Relaxed structures from a DFT study of S substituting for Si at the Σ11 (113)[1-10] symmetric tilt grain boundary in fluorite CoSi2

They can include metastable forms and reference structures, such as a clean host or a free molecule. Learned potentials proposed many of the starting structures, and made any amorphous part.

A slab (60 Co and 120 Si atoms, net moment 1.2 μB), relaxed in r2SCAN with the first 26 atoms held:
180
Lattice="9.3966 6.233 0 -5.638 6.233 0 0 0 36.9" pbc="T T F"
Si 1.898 6.158 16.86
Si 3.777 12.391 16.86
Si -1.894 6.297 16.988
Si 5.623 6.297 16.988
Co -0.006 2.196 17.152
Co 1.874 8.429 17.152
Si -3.769 4.502 17.34
Si 3.748 4.502 17.34
Si -0.004 4.662 17.339
Si 1.875 10.895 17.339
Co -3.834 6.801 18.39
Co 3.683 6.801 18.39
Co 0.057 6.857 18.439
Co 7.574 6.857 18.439
Si -1.757 2.994 18.504
Si 1.75 2.966 18.503
Si 0.123 9.226 18.504
Si 3.63 9.199 18.503
Si -3.775 4.689 19.567
Si 3.742 4.689 19.567
Si 0.009 4.753 19.599
Si 1.889 10.986 19.599
Si -1.894 6.41 19.857
Si 5.624 6.41 19.857
Si 0.006 0.122 19.954
Si 1.886 6.355 19.954
Si 2.035 9.638 6.392
Si 0.08 4.123 6.586
Si 0.057 8.428 6.844
Co 7.566 5.606 6.876
Si 1.923 1.637 7.282
Co 0.019 6.218 7.257
Si 7.485 7.847 7.29
Si 3.699 7.964 7.272
Si 2.123 6.034 7.997
Si 5.715 6.16 8.016
Si 9.388 6.238 7.979
Si -2.02 6.032 8.066
Co 0.049 2.367 8.162
Co -1.75 8.3 8.179
Co 5.591 8.429 8.326
Co 1.761 8.253 8.381
Si 3.779 4.337 8.701
Si -3.757 4.43 8.745
Si 1.86 10.594 8.754
Si 0.004 4.546 8.94
Si -1.884 2.748 9.564
Si 1.941 2.719 9.562
Si -0.013 8.947 9.617
Si 3.693 8.96 9.595
Co 5.606 4.986 9.931
Co 3.75 11.266 9.898
Co 1.955 4.939 10.015
Co -1.913 4.984 10.054
Si -0.006 1.085 10.316
Si 1.883 7.222 10.419
Si -1.875 7.272 10.367
Si 5.622 7.282 10.356
Si 7.503 5.575 11.115
Si -3.801 5.559 11.181
Si 0.024 5.573 11.195
Si 3.789 5.578 11.197
Co 1.869 1.596 11.552
Co -0.016 7.821 11.602
Co 3.761 7.845 11.596
Co 7.519 7.825 11.554
Si 3.765 10.124 11.948
Si -1.896 3.851 12.022
Si 1.889 3.855 12.012
Si 5.627 3.872 11.973
Si -0.004 2.153 12.789
Si -1.892 8.385 12.812
Si 1.872 8.397 12.795
Si 5.641 8.391 12.803
Co 1.879 10.705 13.112
Co -3.774 4.45 13.189
Co 3.763 4.446 13.19
Co 0 4.455 13.153
Si -3.771 6.723 13.59
Si 0.001 6.718 13.622
Si 3.756 6.722 13.605
Si 7.521 6.726 13.588
Si 5.649 5.029 14.349
Si 3.741 11.263 14.342
Si -1.883 5.028 14.358
Si 1.875 5.03 14.357
Co -0.003 1.045 14.87
Co -1.888 7.264 14.877
Co 1.875 7.283 14.875
Co 5.644 7.264 14.873
Si -0.008 3.345 15.076
Si 3.762 3.31 15.14
Si 5.638 9.542 15.14
Si 1.869 9.59 15.06
Si 1.943 1.593 16.057
Si 3.828 7.829 16.05
Si 7.439 7.847 16.07
Si -0.083 7.85 16.07
Co -1.858 3.928 16.403
Co 1.847 3.878 16.388
Co 5.662 3.928 16.399
Co 3.724 10.112 16.383
Co 1.869 4.015 20.518
Co -1.877 4.078 20.499
Co 5.641 4.078 20.499
Co 3.748 10.249 20.518
Si 1.878 1.737 20.759
Si -0.006 8 20.758
Si 3.758 7.971 20.759
Si 7.511 7.999 20.757
Si -0.013 3.453 21.746
Si 3.764 3.459 21.744
Si 1.866 9.686 21.745
Si 5.643 9.692 21.744
Co -0.004 1.18 21.95
Co -1.882 7.415 21.93
Co 1.876 7.413 21.95
Co 5.636 7.415 21.931
Si -1.888 5.171 22.521
Si 1.877 5.163 22.509
Si 5.63 5.171 22.521
Si 3.756 11.397 22.509
Si -3.758 6.849 23.203
Si 3.76 6.848 23.203
Si -0.007 6.861 23.221
Si 7.511 6.861 23.221
Co -3.765 4.593 23.724
Co -0.001 4.601 23.704
Co 3.752 4.593 23.724
Co 1.878 10.835 23.704
Si -0.01 2.302 24.013
Si -1.891 8.521 24.029
Si 1.869 8.535 24.013
Si 5.626 8.521 24.03
Si -1.874 4.027 24.89
Si 1.869 4.009 24.887
Si 5.643 4.027 24.89
Si 3.748 10.242 24.887
Co 1.843 1.704 25.224
Co 3.723 7.938 25.225
Co 0.012 7.976 25.238
Co 7.529 7.976 25.238
Si -3.77 5.705 25.711
Si 0.033 5.728 25.675
Si 3.747 5.705 25.711
Si 7.55 5.728 25.675
Si -1.886 7.408 26.418
Si 5.631 7.407 26.418
Si -0.024 1.167 26.505
Si 1.855 7.4 26.505
Co 1.842 5.125 26.947
Co -1.815 5.177 26.904
Co 5.702 5.177 26.904
Co 3.721 11.358 26.947
Si 1.808 2.824 27.176
Si -1.876 2.875 27.232
Si 0.003 9.108 27.232
Si 3.687 9.057 27.175
Si -3.681 4.613 28.012
Si 3.836 4.613 28.012
Si -0.068 4.551 28.167
Si 1.812 10.784 28.167
Co -1.944 8.599 28.337
Co 5.573 8.599 28.337
Co -0.043 2.299 28.575
Co 1.836 8.532 28.575
Si 0.01 0.06 28.933
Si -1.862 6.331 28.938
Si 1.89 6.294 28.933
Si 5.655 6.331 28.938
Co 1.912 3.967 29.23
Co 3.792 10.2 29.23
Si 1.911 1.694 29.65
Si 3.79 7.927 29.65
Si -0.124 8.046 29.569
Si 7.393 8.046 29.569
Co -3.762 5.687 29.964
Co 3.756 5.687 29.964
Si 3.923 3.505 30.415
Si 5.802 9.738 30.415

A slab (60 Co, 1 S and 119 Si atoms, net moment 1.4 μB), relaxed in r2SCAN with the first 26 atoms held:
180
Lattice="9.3966 6.233 0 -5.638 6.233 0 0 0 36.9" pbc="T T F"
Si 1.898 6.158 16.86
Si 3.777 12.391 16.86
Si -1.894 6.297 16.988
Si 5.623 6.297 16.988
Co -0.006 2.196 17.152
Co 1.874 8.429 17.152
Si -3.769 4.502 17.34
Si 3.748 4.502 17.34
Si -0.004 4.662 17.339
Si 1.875 10.895 17.339
Co -3.834 6.801 18.39
Co 3.683 6.801 18.39
Co 0.057 6.857 18.439
Co 7.574 6.857 18.439
Si -1.757 2.994 18.504
Si 1.75 2.966 18.503
Si 0.123 9.226 18.504
Si 3.63 9.199 18.503
Si -3.775 4.689 19.567
Si 3.742 4.689 19.567
Si 0.009 4.753 19.599
Si 1.889 10.986 19.599
Si -1.894 6.41 19.857
Si 5.624 6.41 19.857
Si 0.006 0.122 19.954
Si 1.886 6.355 19.954
Si -0.046 3.309 6.502
Si 1.833 9.542 6.502
Co 0.042 5.592 6.836
Co 7.559 5.592 6.836
Si 0.107 7.9 7.225
Si 7.624 7.9 7.225
Si 1.734 1.738 7.258
Si 3.613 7.971 7.258
Si -1.784 6.136 7.973
Si 5.733 6.136 7.972
Si -5.605 6.227 7.971
Si 1.913 6.227 7.97
Co -1.922 8.365 8.243
Co 5.595 8.365 8.243
Co -0.018 2.236 8.613
Co 1.861 8.469 8.613
Si -3.78 4.382 8.698
Si 3.737 4.382 8.698
Si 0.026 4.477 8.771
Si 1.905 10.71 8.771
Si -1.975 2.722 9.588
Si 1.93 2.734 9.623
Si -0.096 8.955 9.588
Si 3.809 8.967 9.623
Co -1.923 5.003 9.906
Co 1.917 5.003 9.945
Co 5.594 5.003 9.906
Co 3.797 11.236 9.945
Si -1.897 7.275 10.334
Si 5.621 7.275 10.334
Si -0.006 0.996 10.456
Si 1.873 7.229 10.456
Si -0.016 5.571 11.12
Si 7.501 5.571 11.12
Si -3.75 5.572 11.176
Si 3.767 5.572 11.176
Co 1.9 1.593 11.616
Co -0.039 7.818 11.599
Co 3.779 7.826 11.616
Co 7.478 7.818 11.599
Si -1.896 3.873 11.955
Si 1.89 3.88 11.966
Si 5.621 3.873 11.956
Si 3.769 10.113 11.966
Si -0.014 2.16 12.794
Si -1.883 8.397 12.834
Si 1.866 8.393 12.794
Si 5.634 8.397 12.834
Co -0.008 4.466 13.11
Co 1.871 10.7 13.11
Co -3.758 4.452 13.177
Co 3.759 4.452 13.177
Si -3.767 6.714 13.621
Si 0 6.715 13.613
Si 3.751 6.714 13.621
Si 7.517 6.715 13.613
Si -1.875 5.024 14.346
Si 1.865 5.026 14.338
Si 5.642 5.024 14.346
Si 3.744 11.259 14.338
Co -0.007 1.048 14.874
Co -1.88 7.261 14.885
Co 1.873 7.281 14.874
Co 5.637 7.261 14.885
Si 3.762 3.315 15.136
Si -0.011 3.357 15.059
Si 5.642 9.548 15.136
Si 1.868 9.59 15.059
Si 1.945 1.595 16.056
Si 3.825 7.828 16.057
Si -0.082 7.85 16.076
Si 7.436 7.85 16.075
Co -1.856 3.929 16.399
Co 1.845 3.879 16.38
Co 5.661 3.929 16.399
Co 3.724 10.113 16.381
Co 1.869 4.014 20.517
Co -1.876 4.081 20.5
Co 5.641 4.077 20.495
Co 3.748 10.249 20.519
Si 1.881 1.736 20.76
Si -0.009 7.999 20.758
Si 3.754 7.97 20.76
Si 7.516 8.001 20.76
Si -0.012 3.452 21.747
Si 3.765 3.453 21.74
Si 1.864 9.684 21.744
Si 5.645 9.692 21.742
Co -1.882 7.411 21.931
Co 5.637 7.414 21.925
Co 0.002 1.18 21.955
Co 1.868 7.412 21.952
Si -1.886 5.17 22.528
Si 1.877 5.162 22.509
Si 5.63 5.17 22.514
Si 3.755 11.396 22.511
Si 3.758 6.843 23.188
Si -3.753 6.854 23.222
Si -0.012 6.863 23.235
Si 7.512 6.858 23.214
Co -3.764 4.592 23.724
Co 0.003 4.6 23.706
Co 3.755 4.587 23.713
Co 1.871 10.831 23.702
Si 0.009 2.297 24.026
Si -1.892 8.517 24.034
Si 1.853 8.531 24.018
Si 5.627 8.52 24.02
Si -1.87 4.026 24.889
Si 1.872 4 24.883
Si 5.64 4.021 24.889
Si 3.744 10.237 24.873
Co 3.722 7.928 25.205
Co 7.531 7.972 25.225
Co 1.869 1.708 25.261
Co -0.012 7.975 25.267
Si -3.773 5.707 25.708
Si 0.031 5.716 25.687
Si 3.75 5.7 25.688
Si 7.54 5.723 25.674
Si 5.636 7.398 26.393
Si -0.025 1.162 26.493
Si -1.884 7.443 26.51
Si 1.861 7.384 26.471
Co 1.86 5.098 26.936
Co -1.827 5.194 26.902
Co 5.69 5.165 26.915
Co 3.716 11.351 26.936
Si 3.698 9.052 27.143
Si 1.846 2.806 27.218
Si -1.881 2.881 27.215
Si -0.006 9.112 27.255
Si -3.694 4.598 27.992
Si 3.822 4.588 27.963
Si -0.061 4.55 28.144
Si 1.822 10.771 28.138
Co 5.571 8.594 28.303
Co -0.052 2.296 28.544
Co 1.858 8.516 28.529
Co -1.896 8.605 28.569
Si -0.031 0.038 28.933
Si 1.954 6.284 28.875
Si 5.673 6.352 28.905
Si -1.89 6.259 28.959
Co 3.788 10.164 29.213
Co 1.911 3.956 29.284
Si -0.005 7.842 29.456
Si 1.815 1.613 29.604
Si 3.795 7.891 29.602
Si 7.388 8.036 29.556
Co 3.801 5.636 29.946
Co -3.791 5.638 29.959
Si 5.8 9.697 30.408
S 3.735 3.607 30.572

A slab (60 Co, 1 S and 119 Si atoms, net moment 1.2 μB), relaxed in r2SCAN with the first 26 atoms held:
180
Lattice="9.3966 6.233 0 -5.638 6.233 0 0 0 36.9" pbc="T T F"
Si 1.898 6.158 16.86
Si 3.777 12.391 16.86
Si -1.894 6.297 16.988
Si 5.623 6.297 16.988
Co -0.006 2.196 17.152
Co 1.874 8.429 17.152
Si -3.769 4.502 17.34
Si 3.748 4.502 17.34
Si -0.004 4.662 17.339
Si 1.875 10.895 17.339
Co -3.834 6.801 18.39
Co 3.683 6.801 18.39
Co 0.057 6.857 18.439
Co 7.574 6.857 18.439
Si -1.757 2.994 18.504
Si 1.75 2.966 18.503
Si 0.123 9.226 18.504
Si 3.63 9.199 18.503
Si -3.775 4.689 19.567
Si 3.742 4.689 19.567
Si 0.009 4.753 19.599
Si 1.889 10.986 19.599
Si -1.894 6.41 19.857
Si 5.624 6.41 19.857
Si 0.006 0.122 19.954
Si 1.886 6.355 19.954
Si -0.061 3.467 6.469
Si 1.84 9.551 6.521
S 1.727 2.178 6.705
Co 7.571 5.595 6.833
Co -0.042 5.709 6.872
Si 7.644 7.897 7.178
Si 0.064 7.981 7.234
Si 3.603 7.995 7.302
Si -1.884 6.114 8.019
Si 1.862 6.248 7.995
Si 5.759 6.168 7.977
Si 3.756 12.341 8.037
Co -2.108 8.421 8.15
Co 5.646 8.394 8.257
Co 0.194 2.135 8.382
Si -3.79 4.438 8.63
Si 3.709 4.434 8.708
Co 1.819 8.488 8.658
Si -0.018 4.471 8.774
Si 1.905 10.728 8.789
Si -1.832 2.706 9.524
Si -0.199 8.957 9.544
Si 3.823 8.978 9.622
Si 1.905 2.731 9.723
Co -1.92 4.984 9.943
Co 1.88 4.974 9.935
Co 5.574 5.003 9.886
Co 3.773 11.234 10.018
Si -1.925 7.268 10.314
Si 5.638 7.292 10.328
Si 0.017 1.041 10.387
Si 1.875 7.197 10.464
Si -0.027 5.565 11.133
Si 7.478 5.577 11.128
Si -3.754 5.554 11.194
Si 3.75 5.561 11.162
Co 1.899 1.584 11.638
Co -0.05 7.83 11.559
Co 3.775 7.81 11.609
Co 7.508 7.826 11.56
Si 5.614 3.88 11.947
Si -1.9 3.864 11.966
Si 1.879 3.878 11.986
Si 3.776 10.085 11.998
Si -0.011 2.159 12.795
Si -1.882 8.395 12.839
Si 1.856 8.39 12.786
Si 5.649 8.388 12.814
Co -0.012 4.469 13.125
Co 1.866 10.693 13.107
Co -3.759 4.437 13.2
Co 3.755 4.455 13.176
Si -3.767 6.702 13.629
Si -0.007 6.722 13.599
Si 3.752 6.715 13.622
Si 7.52 6.719 13.59
Si 1.863 5.027 14.347
Si 5.64 5.023 14.344
Si 3.737 11.259 14.341
Si -1.875 5.027 14.354
Co -0.012 1.045 14.876
Co -1.878 7.264 14.888
Co 1.868 7.282 14.865
Co 5.643 7.258 14.876
Si 3.762 3.317 15.136
Si -0.011 3.353 15.064
Si 5.642 9.536 15.146
Si 1.865 9.588 15.059
Si 3.824 7.827 16.049
Si 1.944 1.595 16.056
Si 7.436 7.846 16.076
Si -0.08 7.85 16.075
Co -1.857 3.927 16.403
Co 1.845 3.879 16.383
Co 5.662 3.93 16.399
Co 3.724 10.112 16.381
Co 1.869 4.016 20.518
Co -1.876 4.079 20.499
Co 5.641 4.078 20.499
Co 3.748 10.249 20.518
Si 1.879 1.738 20.759
Si -0.006 7.999 20.757
Si 3.758 7.971 20.759
Si 7.511 8 20.757
Si -0.013 3.453 21.746
Si 3.764 3.459 21.745
Si 1.866 9.686 21.745
Si 5.644 9.692 21.744
Co -0.004 1.18 21.949
Co -1.881 7.415 21.93
Co 1.876 7.413 21.95
Co 5.636 7.415 21.93
Si -1.887 5.171 22.52
Si 1.877 5.164 22.509
Si 5.63 5.171 22.52
Si 3.757 11.397 22.509
Si -3.757 6.849 23.203
Si 3.76 6.849 23.203
Si -0.006 6.862 23.22
Si 7.511 6.862 23.22
Co -3.765 4.593 23.724
Co -0.001 4.602 23.704
Co 3.753 4.594 23.724
Co 1.878 10.835 23.704
Si -0.009 2.302 24.012
Si -1.891 8.522 24.029
Si 1.87 8.535 24.013
Si 5.626 8.521 24.029
Si -1.874 4.028 24.89
Si 1.869 4.01 24.887
Si 5.643 4.028 24.889
Si 3.748 10.243 24.886
Co 1.844 1.705 25.224
Co 3.723 7.938 25.224
Co 0.012 7.976 25.238
Co 7.53 7.976 25.238
Si -3.77 5.706 25.711
Si 0.033 5.729 25.675
Si 3.748 5.706 25.711
Si 7.55 5.729 25.675
Si -1.885 7.408 26.418
Si 5.632 7.408 26.417
Si -0.024 1.167 26.504
Si 1.856 7.4 26.504
Co 1.842 5.126 26.946
Co -1.815 5.177 26.904
Co 5.703 5.177 26.904
Co 3.721 11.359 26.946
Si 1.809 2.825 27.175
Si -1.875 2.876 27.231
Si 0.004 9.109 27.232
Si 3.688 9.058 27.175
Si -3.681 4.613 28.012
Si 3.837 4.613 28.012
Si -0.067 4.551 28.166
Si 1.812 10.784 28.166
Co -1.944 8.6 28.337
Co 5.574 8.6 28.337
Co -0.042 2.299 28.574
Co 1.837 8.533 28.574
Si 0.011 0.061 28.932
Si -1.861 6.332 28.938
Si 1.89 6.294 28.933
Si 5.656 6.332 28.938
Co 1.913 3.968 29.229
Co 3.792 10.201 29.229
Si 1.911 1.695 29.65
Si 3.791 7.928 29.65
Si -0.123 8.047 29.569
Si 7.394 8.047 29.569
Co -3.761 5.688 29.964
Co 3.756 5.688 29.964
Si 3.923 3.506 30.415
Si 5.802 9.739 30.415

A slab (60 Co, 1 S and 119 Si atoms), relaxed in r2SCAN with the first 26 atoms held:
180
Lattice="9.3966 6.233 0 -5.638 6.233 0 0 0 36.9" pbc="T T F"
Si 1.898 6.158 16.86
Si 3.777 12.391 16.86
Si -1.894 6.297 16.988
Si 5.623 6.297 16.988
Co -0.006 2.196 17.152
Co 1.874 8.429 17.152
Si -3.769 4.502 17.34
Si 3.748 4.502 17.34
Si -0.004 4.662 17.339
Si 1.875 10.895 17.339
Co -3.834 6.801 18.39
Co 3.683 6.801 18.39
Co 0.057 6.857 18.439
Co 7.574 6.857 18.439
Si -1.757 2.994 18.504
Si 1.75 2.966 18.503
Si 0.123 9.226 18.504
Si 3.63 9.199 18.503
Si -3.775 4.689 19.567
Si 3.742 4.689 19.567
Si 0.009 4.753 19.599
Si 1.889 10.986 19.599
Si -1.894 6.41 19.857
Si 5.624 6.41 19.857
Si 0.006 0.122 19.954
Si 1.886 6.355 19.954
S 1.333 9.521 6.297
Si -0.121 3.271 6.481
Co -0.051 5.566 6.828
Co 7.474 5.353 6.932
Si 7.593 7.762 7.223
Si -0.009 7.895 7.184
Si 1.753 1.741 7.281
Si 3.787 7.641 7.411
Si 1.796 6.164 7.939
Si -1.875 6.125 7.985
Si 5.692 6.101 8.027
Si 3.751 12.4 8.005
Co 5.641 8.348 8.31
Co -1.93 8.392 8.277
Co 1.936 8.469 8.302
Co -0.031 2.162 8.563
Si -3.785 4.374 8.714
Si 3.754 4.404 8.717
Si -0.027 4.421 8.768
Si 1.917 10.646 8.921
Si -0.025 8.932 9.549
Si -1.934 2.722 9.62
Si 1.886 2.742 9.63
Si 3.786 8.963 9.602
Co -1.937 5.004 9.936
Co 1.891 5.032 9.91
Co 5.618 4.962 9.956
Co 3.797 11.222 9.997
Si -1.897 7.286 10.336
Si 1.881 7.302 10.33
Si 5.634 7.256 10.376
Si 0.002 1 10.467
Si -0.018 5.569 11.108
Si 3.749 5.563 11.149
Si -3.752 5.578 11.199
Si 7.51 5.576 11.167
Co 1.902 1.603 11.624
Co -0.007 7.815 11.556
Co 3.756 7.818 11.588
Co 7.488 7.817 11.618
Si -1.898 3.87 11.971
Si 1.888 3.891 11.95
Si 5.627 3.855 11.978
Si 3.767 10.091 11.992
Si -0.008 2.163 12.801
Si -1.863 8.392 12.813
Si 1.868 8.387 12.785
Si 5.622 8.389 12.825
Co -0.003 4.471 13.108
Co 1.874 10.692 13.137
Co -3.762 4.447 13.19
Co 3.757 4.451 13.168
Si -3.763 6.715 13.621
Si 0.005 6.723 13.59
Si 3.746 6.716 13.605
Si 7.517 6.713 13.629
Si -1.871 5.028 14.346
Si 1.867 5.029 14.331
Si 5.638 5.025 14.348
Si 3.747 11.26 14.351
Co -0.004 1.048 14.879
Co -1.872 7.264 14.878
Co 1.871 7.278 14.873
Co 5.631 7.261 14.884
Si 3.762 3.315 15.13
Si -0.01 3.359 15.059
Si 5.64 9.543 15.141
Si 1.87 9.581 15.068
Si 1.949 1.596 16.054
Si -0.079 7.848 16.073
Si 3.82 7.826 16.054
Si 7.434 7.849 16.074
Co -1.855 3.929 16.398
Co 1.845 3.881 16.377
Co 5.659 3.928 16.4
Co 3.725 10.111 16.387
Co 1.868 4.016 20.518
Co -1.876 4.078 20.499
Co 5.64 4.078 20.499
Co 3.748 10.249 20.518
Si 1.879 1.738 20.76
Si -0.006 7.999 20.758
Si 3.758 7.971 20.759
Si 7.511 7.999 20.758
Si -0.013 3.453 21.745
Si 3.764 3.459 21.744
Si 1.866 9.686 21.745
Si 5.643 9.692 21.745
Co -0.004 1.18 21.95
Co -1.881 7.415 21.931
Co 1.876 7.413 21.95
Co 5.636 7.415 21.93
Si -1.888 5.171 22.521
Si 1.877 5.164 22.509
Si 5.63 5.171 22.52
Si 3.756 11.397 22.51
Si -3.757 6.849 23.204
Si 3.76 6.849 23.203
Si -0.006 6.861 23.22
Si 7.511 6.861 23.22
Co -3.765 4.594 23.724
Co -0.001 4.601 23.703
Co 3.752 4.593 23.724
Co 1.878 10.834 23.703
Si -0.01 2.301 24.013
Si -1.891 8.521 24.03
Si 1.87 8.535 24.013
Si 5.626 8.521 24.03
Si -1.874 4.027 24.89
Si 1.869 4.009 24.886
Si 5.643 4.027 24.89
Si 3.748 10.242 24.886
Co 1.844 1.705 25.225
Co 3.723 7.938 25.225
Co 0.012 7.976 25.238
Co 7.529 7.976 25.238
Si -3.77 5.705 25.712
Si 0.033 5.728 25.675
Si 3.747 5.705 25.711
Si 7.55 5.728 25.675
Si -1.886 7.407 26.418
Si 5.631 7.407 26.418
Si -0.024 1.166 26.504
Si 1.855 7.399 26.505
Co 1.842 5.125 26.945
Co -1.815 5.176 26.904
Co 5.702 5.176 26.904
Co 3.721 11.358 26.945
Si 1.808 2.824 27.177
Si -1.876 2.875 27.232
Si 0.004 9.108 27.232
Si 3.687 9.057 27.177
Si -3.681 4.613 28.015
Si 3.836 4.613 28.015
Si -0.067 4.55 28.167
Si 1.812 10.783 28.167
Co -1.944 8.598 28.338
Co 5.573 8.598 28.337
Co -0.043 2.297 28.575
Co 1.836 8.53 28.575
Si 0.012 0.059 28.933
Si -1.862 6.331 28.939
Si 1.891 6.292 28.933
Si 5.655 6.331 28.939
Co 1.913 3.968 29.231
Co 3.792 10.201 29.231
Si -0.123 8.045 29.567
Si 7.393 8.045 29.567
Si 1.912 1.696 29.654
Si 3.791 7.929 29.655
Co -3.76 5.688 29.97
Co 3.757 5.688 29.97
Si 3.923 3.504 30.416
Si 5.802 9.736 30.416

A slab (60 Co, 1 S and 119 Si atoms), relaxed in r2SCAN with the first 26 atoms held:
180
Lattice="9.3966 6.233 0 -5.638 6.233 0 0 0 36.9" pbc="T T F"
Si 1.898 6.158 16.86
Si 3.777 12.391 16.86
Si -1.894 6.297 16.988
Si 5.623 6.297 16.988
Co -0.006 2.196 17.152
Co 1.874 8.429 17.152
Si -3.769 4.502 17.34
Si 3.748 4.502 17.34
Si -0.004 4.662 17.339
Si 1.875 10.895 17.339
Co -3.834 6.801 18.39
Co 3.683 6.801 18.39
Co 0.057 6.857 18.439
Co 7.574 6.857 18.439
Si -1.757 2.994 18.504
Si 1.75 2.966 18.503
Si 0.123 9.226 18.504
Si 3.63 9.199 18.503
Si -3.775 4.689 19.567
Si 3.742 4.689 19.567
Si 0.009 4.753 19.599
Si 1.889 10.986 19.599
Si -1.894 6.41 19.857
Si 5.624 6.41 19.857
Si 0.006 0.122 19.954
Si 1.886 6.355 19.954
S 2.329 9.522 6.344
Si -0.074 3.216 6.479
Co 7.73 5.414 6.927
Co 0.016 5.48 6.853
Si 7.642 7.789 7.237
Si 1.765 1.737 7.271
Si -0.008 7.68 7.345
Si 3.727 7.959 7.271
Si 1.955 6.136 7.867
Si -1.846 6.068 7.981
Si -5.529 6.193 8.042
Si 5.874 6.151 7.988
Co -1.916 8.346 8.277
Co 5.644 8.354 8.281
Co 1.837 8.462 8.371
Co 0.003 2.171 8.612
Si -3.756 4.376 8.717
Si 3.731 4.362 8.688
Si 0.013 4.415 8.798
Si 1.905 10.647 8.894
Si -1.936 2.714 9.609
Si 1.925 2.749 9.637
Si 3.782 8.946 9.605
Si -0.046 8.951 9.565
Co 1.923 5.035 9.926
Co 5.594 5 9.893
Co -1.908 4.988 9.961
Co 3.802 11.203 9.979
Si -1.89 7.265 10.347
Si 1.868 7.291 10.34
Si 5.623 7.274 10.354
Si -0.004 0.977 10.484
Si 0.006 5.584 11.115
Si 7.502 5.571 11.145
Si -3.744 5.566 11.193
Si 3.764 5.575 11.161
Co 1.901 1.595 11.621
Co -0.015 7.833 11.576
Co 3.755 7.822 11.59
Co 7.48 7.809 11.616
Si -1.897 3.859 11.982
Si 1.892 3.888 11.955
Si 5.625 3.875 11.953
Si 3.767 10.094 11.988
Si -0.009 2.163 12.802
Si -1.87 8.394 12.822
Si 1.867 8.392 12.785
Si 5.62 8.391 12.827
Co 0.001 4.471 13.11
Co 1.868 10.7 13.123
Co -3.765 4.446 13.192
Co 3.762 4.454 13.165
Si -3.763 6.713 13.623
Si 0.003 6.723 13.596
Si 3.747 6.718 13.606
Si 7.515 6.715 13.629
Si -1.872 5.028 14.345
Si 1.871 5.031 14.332
Si 5.637 5.025 14.349
Si 3.741 11.259 14.347
Co -0.006 1.049 14.877
Co -1.875 7.264 14.883
Co 1.873 7.28 14.874
Co 5.631 7.261 14.885
Si 3.764 3.316 15.129
Si -0.01 3.358 15.06
Si 5.639 9.543 15.142
Si 1.867 9.586 15.062
Si 1.949 1.596 16.056
Si -0.079 7.848 16.074
Si 3.822 7.827 16.057
Si 7.434 7.849 16.075
Co -1.855 3.929 16.398
Co 1.846 3.881 16.377
Co 5.66 3.928 16.4
Co 3.724 10.112 16.385
Co 1.869 4.016 20.518
Co -1.876 4.078 20.499
Co 5.64 4.079 20.499
Co 3.748 10.249 20.518
Si 1.878 1.738 20.76
Si -0.006 8 20.758
Si 3.758 7.971 20.759
Si 7.511 7.999 20.758
Si -0.013 3.453 21.745
Si 3.764 3.459 21.744
Si 1.866 9.686 21.745
Si 5.643 9.692 21.745
Co -0.004 1.18 21.95
Co -1.882 7.415 21.93
Co 1.876 7.413 21.95
Co 5.635 7.415 21.93
Si -1.888 5.171 22.52
Si 1.877 5.164 22.509
Si 5.629 5.171 22.52
Si 3.756 11.396 22.509
Si -3.758 6.849 23.203
Si 3.76 6.849 23.203
Si -0.007 6.861 23.22
Si 7.51 6.861 23.221
Co -3.765 4.594 23.724
Co -0.001 4.601 23.703
Co 3.752 4.594 23.724
Co 1.878 10.835 23.704
Si -0.01 2.301 24.013
Si -1.892 8.521 24.03
Si 1.869 8.535 24.013
Si 5.626 8.521 24.03
Si -1.874 4.027 24.89
Si 1.869 4.009 24.886
Si 5.643 4.027 24.89
Si 3.748 10.243 24.886
Co 1.843 1.705 25.225
Co 3.723 7.938 25.225
Co 0.011 7.976 25.238
Co 7.529 7.976 25.238
Si -3.77 5.705 25.711
Si 0.033 5.728 25.675
Si 3.747 5.705 25.711
Si 7.55 5.728 25.675
Si -1.886 7.407 26.418
Si 5.631 7.407 26.418
Si -0.025 1.166 26.504
Si 1.855 7.399 26.505
Co 1.841 5.125 26.945
Co -1.815 5.177 26.904
Co 5.702 5.177 26.904
Co 3.721 11.358 26.945
Si 1.808 2.824 27.177
Si -1.876 2.875 27.232
Si 0.003 9.108 27.232
Si 3.687 9.057 27.177
Si -3.681 4.613 28.015
Si 3.836 4.613 28.015
Si -0.068 4.55 28.167
Si 1.812 10.783 28.167
Co -1.944 8.599 28.337
Co 5.573 8.599 28.337
Co -0.043 2.297 28.575
Co 1.836 8.53 28.575
Si 0.012 0.059 28.933
Si -1.862 6.331 28.939
Si 1.891 6.292 28.933
Si 5.655 6.331 28.939
Co 1.912 3.968 29.231
Co 3.792 10.201 29.231
Si -0.124 8.045 29.567
Si 7.393 8.045 29.567
Si 1.912 1.696 29.654
Si 3.791 7.929 29.654
Co -3.76 5.688 29.97
Co 3.757 5.688 29.97
Si 3.922 3.504 30.416
Si 5.802 9.737 30.416
